Relaxed structures from a DFT study of PF adsorbed on Si-terminated tetragonal MoSi2(112)

They can include metastable forms and reference structures, such as a clean host or a free molecule. Learned potentials proposed many of the starting structures, and made any amorphous part.

A slab (FMo24PSi60), relaxed in rev-vdW-DF2 with the first 48 atoms held:
86
Lattice="12.8556 0 0 -3.222 9.6417 0 0 0 25" pbc="T T F"
Si 3.178 3.18 6
Si 9.606 3.18 6
Si -0.039 6.394 6
Si 6.389 6.394 6
Si 3.172 9.608 6
Si 9.6 9.608 6
Si 5.609 2.397 6.673
Si 12.036 2.397 6.673
Si 2.392 5.611 6.673
Si 8.82 5.611 6.673
Si -0.825 8.825 6.673
Si 5.603 8.825 6.673
Mo 1.581 1.583 7.321
Mo 8.009 1.583 7.321
Mo 4.793 4.797 7.321
Mo 11.22 4.797 7.321
Mo 1.576 8.011 7.321
Mo 8.004 8.011 7.321
Si 3.982 0.769 7.968
Si 10.41 0.769 7.968
Si 0.765 3.983 7.968
Si 7.193 3.983 7.968
Si 3.977 7.197 7.968
Si 10.404 7.197 7.968
Si 3.196 3.199 8.641
Si 9.624 3.199 8.641
Si -0.02 6.413 8.641
Si 6.407 6.413 8.641
Si 3.191 9.627 8.641
Si 9.619 9.627 8.641
Mo 5.597 2.385 9.289
Mo 12.024 2.385 9.289
Mo 2.38 5.599 9.289
Mo 8.808 5.599 9.289
Mo -0.836 8.813 9.289
Mo 5.591 8.813 9.289
Si 1.57 1.571 9.937
Si 7.997 1.571 9.937
Si 4.781 4.785 9.937
Si 11.209 4.785 9.937
Si 1.564 7.999 9.937
Si 7.992 7.999 9.937
Si 4 0.787 10.609
Si 10.428 0.787 10.609
Si 0.784 4.001 10.609
Si 7.212 4.001 10.609
Si 3.995 7.215 10.609
Si 10.423 7.215 10.609
Mo 3.187 3.192 11.27
Mo 9.623 3.194 11.281
Mo -0.031 6.399 11.258
Mo 6.402 6.392 11.299
Mo 3.179 9.622 11.259
Mo 9.608 9.618 11.267
Si 5.609 2.391 11.826
Si -0.823 8.828 11.844
Si 12.037 2.39 11.852
Si 2.397 5.605 11.851
Si 8.803 5.627 11.914
Si 5.619 8.822 11.857
Si -1.589 4.795 12.61
Si 1.58 1.576 12.716
Si 7.999 1.597 12.69
Si 4.788 4.818 12.73
Si 1.551 8.008 12.716
Si 8.016 8.002 12.767
Mo 4.013 0.798 13.166
Mo 10.452 0.817 13.164
Mo 0.802 4.028 13.182
Mo 7.253 3.996 13.232
Mo -2.39 7.238 13.164
Mo 3.985 7.251 13.157
Si 6.363 0 13.848
Si 9.617 3.127 13.887
Si 3.154 3.233 13.864
Si -0.06 6.407 13.857
Si 6.269 6.636 13.932
Si 9.616 9.594 13.867
Si -0.667 2.341 14.335
Si 5.501 2.543 14.276
Si 2.309 5.821 14.345
Si -0.784 8.886 14.328
Si 5.456 9.115 14.353
Si 9.324 5.425 14.481
P 7.25 5.246 15.324
F 6.637 4.703 16.742

A slab (FMo24PSi60), relaxed in rev-vdW-DF2 with the first 48 atoms held:
86
Lattice="12.8556 0 0 -3.222 9.6417 0 0 0 25" pbc="T T F"
Si 3.178 3.18 6
Si 9.606 3.18 6
Si -0.039 6.394 6
Si 6.389 6.394 6
Si 3.172 9.608 6
Si 9.6 9.608 6
Si 5.609 2.397 6.673
Si 12.036 2.397 6.673
Si 2.392 5.611 6.673
Si 8.82 5.611 6.673
Si -0.825 8.825 6.673
Si 5.603 8.825 6.673
Mo 1.581 1.583 7.321
Mo 8.009 1.583 7.321
Mo 4.793 4.797 7.321
Mo 11.22 4.797 7.321
Mo 1.576 8.011 7.321
Mo 8.004 8.011 7.321
Si 3.982 0.769 7.968
Si 10.41 0.769 7.968
Si 0.765 3.983 7.968
Si 7.193 3.983 7.968
Si 3.977 7.197 7.968
Si 10.404 7.197 7.968
Si 3.196 3.199 8.641
Si 9.624 3.199 8.641
Si -0.02 6.413 8.641
Si 6.407 6.413 8.641
Si 3.191 9.627 8.641
Si 9.619 9.627 8.641
Mo 5.597 2.385 9.289
Mo 12.024 2.385 9.289
Mo 2.38 5.599 9.289
Mo 8.808 5.599 9.289
Mo -0.836 8.813 9.289
Mo 5.591 8.813 9.289
Si 1.57 1.571 9.937
Si 7.997 1.571 9.937
Si 4.781 4.785 9.937
Si 11.209 4.785 9.937
Si 1.564 7.999 9.937
Si 7.992 7.999 9.937
Si 4 0.787 10.609
Si 10.428 0.787 10.609
Si 0.784 4.001 10.609
Si 7.212 4.001 10.609
Si 3.995 7.215 10.609
Si 10.423 7.215 10.609
Mo 3.182 3.19 11.26
Mo 9.613 3.192 11.265
Mo -0.035 6.405 11.261
Mo 6.407 6.403 11.276
Mo 3.197 9.631 11.318
Mo 9.612 9.613 11.258
Si 12.043 2.401 11.842
Si 8.817 5.609 11.848
Si 5.613 2.395 11.852
Si 2.391 5.607 11.851
Si -0.822 8.821 11.851
Si 5.594 8.832 11.885
Si 1.567 1.583 12.724
Si 8.033 1.61 12.68
Si 4.766 4.804 12.72
Si 11.213 4.792 12.721
Si 1.543 7.999 12.717
Si 8.022 8.011 12.684
Mo 10.468 0.806 13.148
Mo 4 7.214 13.145
Mo 4.014 0.813 13.168
Mo 0.798 4.024 13.18
Mo 7.227 4.021 13.175
Mo 10.436 7.236 13.176
Si 3.132 3.231 13.854
Si 9.597 3.161 13.872
Si -0.068 6.431 13.865
Si 6.388 6.391 13.868
Si 3.067 9.561 13.915
Si 9.585 9.627 13.858
Si -0.828 2.485 14.314
Si 5.467 2.64 14.314
Si 8.923 5.599 14.325
Si 2.312 5.826 14.338
Si -0.882 9.001 14.338
Si 5.816 8.75 14.376
P 4.2 9.326 15.861
F 7.827 1.146 16.519

A slab (FMo24PSi60), relaxed in rev-vdW-DF2 with the first 48 atoms held:
86
Lattice="12.8556 0 0 -3.222 9.6417 0 0 0 25" pbc="T T F"
Si 3.178 3.18 6
Si 9.606 3.18 6
Si -0.039 6.394 6
Si 6.389 6.394 6
Si 3.172 9.608 6
Si 9.6 9.608 6
Si 5.609 2.397 6.673
Si 12.036 2.397 6.673
Si 2.392 5.611 6.673
Si 8.82 5.611 6.673
Si -0.825 8.825 6.673
Si 5.603 8.825 6.673
Mo 1.581 1.583 7.321
Mo 8.009 1.583 7.321
Mo 4.793 4.797 7.321
Mo 11.22 4.797 7.321
Mo 1.576 8.011 7.321
Mo 8.004 8.011 7.321
Si 3.982 0.769 7.968
Si 10.41 0.769 7.968
Si 0.765 3.983 7.968
Si 7.193 3.983 7.968
Si 3.977 7.197 7.968
Si 10.404 7.197 7.968
Si 3.196 3.199 8.641
Si 9.624 3.199 8.641
Si -0.02 6.413 8.641
Si 6.407 6.413 8.641
Si 3.191 9.627 8.641
Si 9.619 9.627 8.641
Mo 5.597 2.385 9.289
Mo 12.024 2.385 9.289
Mo 2.38 5.599 9.289
Mo 8.808 5.599 9.289
Mo -0.836 8.813 9.289
Mo 5.591 8.813 9.289
Si 1.57 1.571 9.937
Si 7.997 1.571 9.937
Si 4.781 4.785 9.937
Si 11.209 4.785 9.937
Si 1.564 7.999 9.937
Si 7.992 7.999 9.937
Si 4 0.787 10.609
Si 10.428 0.787 10.609
Si 0.784 4.001 10.609
Si 7.212 4.001 10.609
Si 3.995 7.215 10.609
Si 10.423 7.215 10.609
Mo 3.187 3.186 11.263
Mo 9.618 3.184 11.263
Mo -0.029 6.401 11.266
Mo 6.4 6.407 11.267
Mo 3.184 9.613 11.265
Mo 9.61 9.619 11.281
Si 5.614 2.401 11.85
Si 2.389 5.616 11.846
Si 12.021 2.409 11.851
Si 8.819 5.618 11.851
Si -0.827 8.829 11.852
Si 5.609 8.837 11.869
Si 1.622 1.574 12.69
Si 8.022 1.553 12.737
Si 4.806 4.774 12.72
Si 11.241 4.782 12.724
Si 1.59 7.992 12.723
Si 8.002 7.992 12.73
Mo 4.029 0.81 13.172
Mo 10.462 0.818 13.205
Mo 0.822 4.035 13.175
Mo 7.243 4.018 13.168
Mo -2.409 7.234 13.175
Mo 4.011 7.23 13.164
Si 9.659 3.144 13.844
Si 3.234 3.139 13.867
Si 0.003 6.347 13.868
Si 6.44 6.327 13.853
Si 9.648 9.537 13.879
Si 3.217 9.567 13.865
Si -0.45 2.225 14.292
Si 5.872 2.275 14.327
Si 2.661 5.491 14.317
Si 9.102 5.466 14.332
Si -0.538 8.688 14.323
Si 5.811 8.592 14.38
P 10.121 0.273 15.793
F 8.934 1.282 16.357

A slab (FMo24PSi60), relaxed in rev-vdW-DF2 with the first 48 atoms held:
86
Lattice="12.8556 0 0 -3.222 9.6417 0 0 0 25" pbc="T T F"
Si 3.178 3.18 6
Si 9.606 3.18 6
Si -0.039 6.394 6
Si 6.389 6.394 6
Si 3.172 9.608 6
Si 9.6 9.608 6
Si 5.609 2.397 6.673
Si 12.036 2.397 6.673
Si 2.392 5.611 6.673
Si 8.82 5.611 6.673
Si -0.825 8.825 6.673
Si 5.603 8.825 6.673
Mo 1.581 1.583 7.321
Mo 8.009 1.583 7.321
Mo 4.793 4.797 7.321
Mo 11.22 4.797 7.321
Mo 1.576 8.011 7.321
Mo 8.004 8.011 7.321
Si 3.982 0.769 7.968
Si 10.41 0.769 7.968
Si 0.765 3.983 7.968
Si 7.193 3.983 7.968
Si 3.977 7.197 7.968
Si 10.404 7.197 7.968
Si 3.196 3.199 8.641
Si 9.624 3.199 8.641
Si -0.02 6.413 8.641
Si 6.407 6.413 8.641
Si 3.191 9.627 8.641
Si 9.619 9.627 8.641
Mo 5.597 2.385 9.289
Mo 12.024 2.385 9.289
Mo 2.38 5.599 9.289
Mo 8.808 5.599 9.289
Mo -0.836 8.813 9.289
Mo 5.591 8.813 9.289
Si 1.57 1.571 9.937
Si 7.997 1.571 9.937
Si 4.781 4.785 9.937
Si 11.209 4.785 9.937
Si 1.564 7.999 9.937
Si 7.992 7.999 9.937
Si 4 0.787 10.609
Si 10.428 0.787 10.609
Si 0.784 4.001 10.609
Si 7.212 4.001 10.609
Si 3.995 7.215 10.609
Si 10.423 7.215 10.609
Mo 3.191 3.187 11.265
Mo 9.611 3.189 11.275
Mo -0.029 6.4 11.261
Mo 6.399 6.4 11.261
Mo 3.184 9.62 11.273
Mo 9.609 9.616 11.264
Si 2.394 5.614 11.848
Si 8.807 5.621 11.844
Si -0.829 8.83 11.845
Si 5.612 2.408 11.873
Si 12.035 2.402 11.851
Si 5.602 8.834 11.854
Si 1.593 1.566 12.726
Si 8.011 1.573 12.734
Si 4.801 4.774 12.732
Si 11.248 4.784 12.71
Si 1.582 7.983 12.719
Si 8.025 8.002 12.72
Mo 4.014 0.799 13.157
Mo 10.451 0.808 13.172
Mo 0.811 4.024 13.172
Mo 7.24 4.045 13.216
Mo -2.397 7.247 13.172
Mo 4.026 7.23 13.173
Si 6.453 6.372 13.841
Si 3.228 3.132 13.866
Si 9.655 3.123 13.875
Si 0.012 6.358 13.863
Si 3.217 9.517 13.86
Si 9.645 9.568 13.865
Si -0.556 2.275 14.323
Si 2.637 5.494 14.327
Si 9.148 5.47 14.287
Si -0.569 8.717 14.319
Si 5.879 8.691 14.34
Si 5.859 2.119 14.373
P 6.47 3.737 15.752
F 7.779 3.098 16.55

A slab (FMo24PSi60), relaxed in rev-vdW-DF2 with the first 48 atoms held:
86
Lattice="12.8556 0 0 -3.222 9.6417 0 0 0 25" pbc="T T F"
Si 3.178 3.18 6
Si 9.606 3.18 6
Si -0.039 6.394 6
Si 6.389 6.394 6
Si 3.172 9.608 6
Si 9.6 9.608 6
Si 5.609 2.397 6.673
Si 12.036 2.397 6.673
Si 2.392 5.611 6.673
Si 8.82 5.611 6.673
Si -0.825 8.825 6.673
Si 5.603 8.825 6.673
Mo 1.581 1.583 7.321
Mo 8.009 1.583 7.321
Mo 4.793 4.797 7.321
Mo 11.22 4.797 7.321
Mo 1.576 8.011 7.321
Mo 8.004 8.011 7.321
Si 3.982 0.769 7.968
Si 10.41 0.769 7.968
Si 0.765 3.983 7.968
Si 7.193 3.983 7.968
Si 3.977 7.197 7.968
Si 10.404 7.197 7.968
Si 3.196 3.199 8.641
Si 9.624 3.199 8.641
Si -0.02 6.413 8.641
Si 6.407 6.413 8.641
Si 3.191 9.627 8.641
Si 9.619 9.627 8.641
Mo 5.597 2.385 9.289
Mo 12.024 2.385 9.289
Mo 2.38 5.599 9.289
Mo 8.808 5.599 9.289
Mo -0.836 8.813 9.289
Mo 5.591 8.813 9.289
Si 1.57 1.571 9.937
Si 7.997 1.571 9.937
Si 4.781 4.785 9.937
Si 11.209 4.785 9.937
Si 1.564 7.999 9.937
Si 7.992 7.999 9.937
Si 4 0.787 10.609
Si 10.428 0.787 10.609
Si 0.784 4.001 10.609
Si 7.212 4.001 10.609
Si 3.995 7.215 10.609
Si 10.423 7.215 10.609
Mo 3.188 3.194 11.274
Mo 9.615 3.19 11.269
Mo -0.029 6.406 11.26
Mo 6.397 6.392 11.267
Mo 3.179 9.621 11.257
Mo 9.607 9.618 11.265
Si 5.635 2.381 11.821
Si 12.035 2.392 11.846
Si -0.823 8.83 11.841
Si 2.396 5.611 11.853
Si 8.801 5.624 11.906
Si 5.622 8.816 11.85
Si 11.237 4.807 12.641
Si 1.57 1.574 12.716
Si 7.998 1.601 12.746
Si 4.781 4.834 12.712
Si 1.558 8.015 12.722
Si 8.003 7.995 12.775
Mo 4.015 0.805 13.176
Mo 10.452 0.808 13.172
Mo 0.788 4.03 13.177
Mo 7.234 4.029 13.224
Mo -2.4 7.238 13.162
Mo 3.997 7.241 13.154
Si 6.356 0.012 13.852
Si 3.091 3.233 13.875
Si 9.638 3.179 13.858
Si -0.075 6.411 13.864
Si 6.341 6.488 13.883
Si 9.6 9.604 13.867
Si 5.402 2.691 14.239
Si -0.716 2.387 14.329
Si 2.295 5.85 14.339
Si -0.825 8.913 14.31
Si 5.479 9.057 14.329
Si 9.121 5.508 14.461
P 7.279 5.028 15.659
F 7.708 3.726 16.637
